Relaxed structures from a DFT study of CH3CCHCCH2 adsorbed on Al/Rh-terminated RhAl(110)

They can include metastable forms and reference structures, such as a clean host or a free molecule. Learned potentials proposed many of the starting structures, and made any amorphous part.

A slab (Al32C5H6Rh32), relaxed in rev-vdW-DF2 with the first 32 atoms held:
75
Lattice="10.3569 0 0 -3.4523 9.7646 0 0 0 22.5" pbc="T T F"
Rh 0.863 1.221 6
Al 3.452 1.221 6
Rh 6.042 1.221 6
Al 8.631 1.221 6
Al 0 3.662 6
Rh 2.589 3.662 6
Al 5.178 3.662 6
Rh 7.768 3.662 6
Rh -0.863 6.103 6
Al 1.726 6.103 6
Rh 4.315 6.103 6
Al 6.905 6.103 6
Al -1.726 8.544 6
Rh 0.863 8.544 6
Al 3.452 8.544 6
Rh 6.042 8.544 6
Al 0 0 8.114
Rh 2.589 0 8.114
Al 5.178 0 8.114
Rh 7.768 0 8.114
Rh -0.863 2.441 8.114
Al 1.726 2.441 8.114
Rh 4.315 2.441 8.114
Al 6.905 2.441 8.114
Al -1.726 4.882 8.114
Rh 0.863 4.882 8.114
Al 3.452 4.882 8.114
Rh 6.042 4.882 8.114
Rh -2.589 7.324 8.114
Al 0 7.324 8.114
Rh 2.589 7.324 8.114
Al 5.179 7.324 8.114
Rh 0.864 1.23 10.202
Rh 6.02 1.225 10.185
Al 8.628 1.208 10.236
Al 0.007 3.666 10.241
Rh 2.603 3.651 10.243
Al 5.168 3.663 10.248
Rh 7.773 3.656 10.174
Rh -0.839 6.102 10.182
Rh 4.301 6.091 10.212
Al 6.913 6.12 10.229
Al -1.726 8.542 10.235
Rh 0.862 8.544 10.187
Al 3.453 8.541 10.233
Rh 6.043 8.543 10.177
Al 3.453 1.215 10.259
Al 1.725 6.094 10.276
Rh 9.464 2.432 12.235
Rh 6.096 4.899 12.201
Rh -2.586 7.348 12.247
Rh -0.882 9.747 12.246
Rh 4.315 9.746 12.238
Rh 4.432 2.427 12.336
Rh 0.743 4.854 12.342
Rh 2.583 7.367 12.254
Al 5.178 0.006 12.439
Al 1.759 2.411 12.439
Al 6.941 2.397 12.369
Al 8.595 4.937 12.378
Al 5.197 7.336 12.435
Al 6.887 9.752 12.437
Al 3.415 5.004 12.515
Al -0.005 7.311 12.465
C 3.563 3.653 13.99
C 1.054 3.779 14.135
H -0.901 2.851 14.533
C 4.739 3.052 14.492
C 2.269 3.278 14.559
H 5.663 3.636 14.554
C -0.136 3.494 15.027
H 4.669 2.241 15.228
H -0.654 4.431 15.284
H 2.294 2.67 15.48
H 0.164 2.985 15.961

A slab (Al32C5H6Rh32), relaxed in rev-vdW-DF2 with the first 32 atoms held:
75
Lattice="10.3569 0 0 -3.4523 9.7646 0 0 0 22.5" pbc="T T F"
Rh 0.863 1.221 6
Al 3.452 1.221 6
Rh 6.042 1.221 6
Al 8.631 1.221 6
Al 0 3.662 6
Rh 2.589 3.662 6
Al 5.178 3.662 6
Rh 7.768 3.662 6
Rh -0.863 6.103 6
Al 1.726 6.103 6
Rh 4.315 6.103 6
Al 6.905 6.103 6
Al -1.726 8.544 6
Rh 0.863 8.544 6
Al 3.452 8.544 6
Rh 6.042 8.544 6
Al 0 0 8.114
Rh 2.589 0 8.114
Al 5.178 0 8.114
Rh 7.768 0 8.114
Rh -0.863 2.441 8.114
Al 1.726 2.441 8.114
Rh 4.315 2.441 8.114
Al 6.905 2.441 8.114
Al -1.726 4.882 8.114
Rh 0.863 4.882 8.114
Al 3.452 4.882 8.114
Rh 6.042 4.882 8.114
Rh -2.589 7.324 8.114
Al 0 7.324 8.114
Rh 2.589 7.324 8.114
Al 5.179 7.324 8.114
Al 3.451 1.221 10.226
Rh 6.056 1.208 10.187
Rh 2.552 3.661 10.219
Al 5.16 3.665 10.229
Rh 7.757 3.664 10.175
Rh -0.849 6.095 10.177
Al 1.726 6.105 10.25
Rh 4.299 6.115 10.171
Al 6.889 6.108 10.216
Al -1.719 8.547 10.222
Rh 0.885 8.534 10.169
Rh 6.03 8.58 10.214
Rh 0.842 1.231 10.264
Al 8.632 1.235 10.301
Al -0.005 3.661 10.257
Al 3.455 8.555 10.26
Rh 4.288 2.454 12.228
Rh 5.992 4.915 12.236
Rh 7.763 7.295 12.204
Rh -0.796 9.734 12.215
Rh 9.318 2.638 12.336
Rh 0.797 4.94 12.285
Rh 2.597 7.333 12.26
Rh 7.684 0.069 12.372
Al 6.799 2.504 12.409
Al 3.436 4.876 12.376
Al 8.527 4.949 12.411
Al -0.012 7.34 12.389
Al 5.179 7.346 12.371
Al 5.183 0.028 12.451
Al -3.298 9.654 12.499
Al 1.767 2.325 12.582
C 9.44 0.628 13.99
C 0.466 2.758 14.061
H 0.977 4.942 14.288
C -0.655 1.978 14.436
C 4.872 9.659 14.492
H 5.01 8.597 14.721
C 0.698 4.011 14.876
H 7.628 0.388 15.185
H 9.059 2.367 15.248
H 1.579 3.879 15.529
H -0.174 4.291 15.493

A slab (Al32C5H6Rh32), relaxed in rev-vdW-DF2 with the first 32 atoms held:
75
Lattice="10.3569 0 0 -3.4523 9.7646 0 0 0 22.5" pbc="T T F"
Rh 0.863 1.221 6
Al 3.452 1.221 6
Rh 6.042 1.221 6
Al 8.631 1.221 6
Al 0 3.662 6
Rh 2.589 3.662 6
Al 5.178 3.662 6
Rh 7.768 3.662 6
Rh -0.863 6.103 6
Al 1.726 6.103 6
Rh 4.315 6.103 6
Al 6.905 6.103 6
Al -1.726 8.544 6
Rh 0.863 8.544 6
Al 3.452 8.544 6
Rh 6.042 8.544 6
Al 0 0 8.114
Rh 2.589 0 8.114
Al 5.178 0 8.114
Rh 7.768 0 8.114
Rh -0.863 2.441 8.114
Al 1.726 2.441 8.114
Rh 4.315 2.441 8.114
Al 6.905 2.441 8.114
Al -1.726 4.882 8.114
Rh 0.863 4.882 8.114
Al 3.452 4.882 8.114
Rh 6.042 4.882 8.114
Rh -2.589 7.324 8.114
Al 0 7.324 8.114
Rh 2.589 7.324 8.114
Al 5.179 7.324 8.114
Rh 0.878 1.214 10.224
Rh 6.024 1.243 10.206
Al 8.636 1.222 10.243
Rh 2.604 3.642 10.197
Al -0.003 3.659 10.235
Rh 7.756 3.667 10.182
Rh -0.869 6.101 10.18
Al 1.726 6.106 10.23
Rh 4.323 6.098 10.175
Al 6.898 6.097 10.24
Al -1.735 8.534 10.239
Rh 0.86 8.548 10.175
Al 3.455 8.55 10.242
Rh 6.053 8.548 10.201
Al 3.457 1.214 10.268
Al 5.178 3.657 10.26
Rh -0.863 2.449 12.233
Rh 0.869 4.888 12.225
Rh 2.606 7.308 12.24
Rh 7.77 7.29 12.231
Rh 4.339 9.762 12.244
Rh 6.034 4.87 12.257
Rh -0.79 9.66 12.278
Rh 4.295 2.351 12.383
Al 6.903 2.428 12.44
Al -1.719 4.869 12.425
Al 3.446 4.881 12.357
Al 0.035 7.29 12.435
Al 5.176 7.322 12.406
Al 1.704 2.483 12.496
Al 1.771 9.725 12.462
Al 0.011 0.048 12.6
C 1.893 0.396 14.117
C 3.378 2.45 14.253
H -2.736 8.397 14.586
C 2.343 1.642 14.712
C -2.59 9.47 14.754
H 3.612 4.527 14.89
C 3.851 3.5 15.229
H 4.947 3.469 15.318
H 0.394 0.106 15.663
H 1.911 1.885 15.698
H 3.401 3.369 16.228

A slab (Al32C5H6Rh32), relaxed in rev-vdW-DF2 with the first 32 atoms held:
75
Lattice="10.3569 0 0 -3.4523 9.7646 0 0 0 22.5" pbc="T T F"
Rh 0.863 1.221 6
Al 3.452 1.221 6
Rh 6.042 1.221 6
Al 8.631 1.221 6
Al 0 3.662 6
Rh 2.589 3.662 6
Al 5.178 3.662 6
Rh 7.768 3.662 6
Rh -0.863 6.103 6
Al 1.726 6.103 6
Rh 4.315 6.103 6
Al 6.905 6.103 6
Al -1.726 8.544 6
Rh 0.863 8.544 6
Al 3.452 8.544 6
Rh 6.042 8.544 6
Al 0 0 8.114
Rh 2.589 0 8.114
Al 5.178 0 8.114
Rh 7.768 0 8.114
Rh -0.863 2.441 8.114
Al 1.726 2.441 8.114
Rh 4.315 2.441 8.114
Al 6.905 2.441 8.114
Al -1.726 4.882 8.114
Rh 0.863 4.882 8.114
Al 3.452 4.882 8.114
Rh 6.042 4.882 8.114
Rh -2.589 7.324 8.114
Al 0 7.324 8.114
Rh 2.589 7.324 8.114
Al 5.179 7.324 8.114
Rh 0.868 1.236 10.207
Al 3.448 1.23 10.242
Rh 6.036 1.22 10.198
Al -0.003 3.65 10.247
Rh 2.584 3.66 10.231
Al 5.191 3.655 10.244
Rh 7.774 3.652 10.184
Rh -0.865 6.087 10.171
Al 1.722 6.1 10.238
Rh 4.299 6.114 10.201
Al 6.909 6.11 10.231
Al -1.735 8.542 10.233
Rh 0.888 8.532 10.19
Rh 6.035 8.551 10.187
Al 8.634 1.218 10.251
Al 3.462 8.546 10.265
Rh 6.097 4.9 12.23
Rh 7.747 7.331 12.25
Rh -0.853 9.746 12.215
Rh -0.86 2.443 12.259
Rh 4.355 2.389 12.277
Rh 0.83 4.984 12.28
Rh 4.318 9.756 12.268
Al 0.008 0.003 12.429
Al 6.921 2.447 12.415
Al 3.58 4.829 12.352
Rh 2.569 7.248 12.361
Al 5.183 7.326 12.445
Al -0.074 7.359 12.376
Al 1.751 9.693 12.405
Al -1.701 4.907 12.48
Al 1.684 2.471 12.577
C 2.037 5.311 13.944
C 3.011 2.954 14.09
C 2.088 6.667 14.449
C 2.916 4.317 14.495
H 1.136 7.124 14.742
H 3.54 0.983 14.876
C 3.612 2.044 15.146
H 2.898 6.924 15.147
H 4.675 2.278 15.341
H 3.45 4.608 15.415
H 3.07 2.185 16.1

A slab (Al32C5H6Rh32), relaxed in rev-vdW-DF2 with the first 32 atoms held:
75
Lattice="10.3569 0 0 -3.4523 9.7646 0 0 0 22.5" pbc="T T F"
Rh 0.863 1.221 6
Al 3.452 1.221 6
Rh 6.042 1.221 6
Al 8.631 1.221 6
Al 0 3.662 6
Rh 2.589 3.662 6
Al 5.178 3.662 6
Rh 7.768 3.662 6
Rh -0.863 6.103 6
Al 1.726 6.103 6
Rh 4.315 6.103 6
Al 6.905 6.103 6
Al -1.726 8.544 6
Rh 0.863 8.544 6
Al 3.452 8.544 6
Rh 6.042 8.544 6
Al 0 0 8.114
Rh 2.589 0 8.114
Al 5.178 0 8.114
Rh 7.768 0 8.114
Rh -0.863 2.441 8.114
Al 1.726 2.441 8.114
Rh 4.315 2.441 8.114
Al 6.905 2.441 8.114
Al -1.726 4.882 8.114
Rh 0.863 4.882 8.114
Al 3.452 4.882 8.114
Rh 6.042 4.882 8.114
Rh -2.589 7.324 8.114
Al 0 7.324 8.114
Rh 2.589 7.324 8.114
Al 5.179 7.324 8.114
Rh 0.851 1.232 10.177
Al 3.452 1.228 10.222
Rh 7.78 3.626 10.219
Al 0.002 3.662 10.25
Rh 2.572 3.679 10.17
Al 5.179 3.661 10.226
Rh -0.846 6.091 10.171
Rh 4.298 6.112 10.187
Al 6.914 6.087 10.229
Al -1.716 8.531 10.216
Rh 0.9 8.545 10.214
Rh 6.047 8.534 10.175
Rh 6.058 1.205 10.264
Al 8.631 1.216 10.257
Al 1.735 6.109 10.26
Al 3.465 8.55 10.301
Rh 4.264 2.494 12.215
Rh 6.062 4.861 12.228
Rh -2.542 7.288 12.236
Rh -0.889 9.751 12.204
Rh -0.787 2.397 12.285
Rh 0.869 4.893 12.26
Rh 4.559 9.664 12.336
Al 1.746 2.435 12.389
Al 8.63 4.865 12.376
Al 5.272 7.245 12.408
Al 0.021 7.332 12.372
Rh 2.682 7.268 12.372
Al -3.355 9.689 12.411
Al 5.022 0.109 12.499
Al 3.477 4.896 12.451
Al 6.782 2.442 12.581
C 2.626 9.111 13.99
C 7.623 1.362 14.062
H -0.836 2.554 14.291
C 7.263 0.044 14.437
C 2.308 7.813 14.49
H 1.262 7.59 14.722
C 8.723 2.001 14.88
H 3.007 7.321 15.182
H 4.392 9.333 15.248
H 9.264 1.278 15.516
H 8.306 2.803 15.515
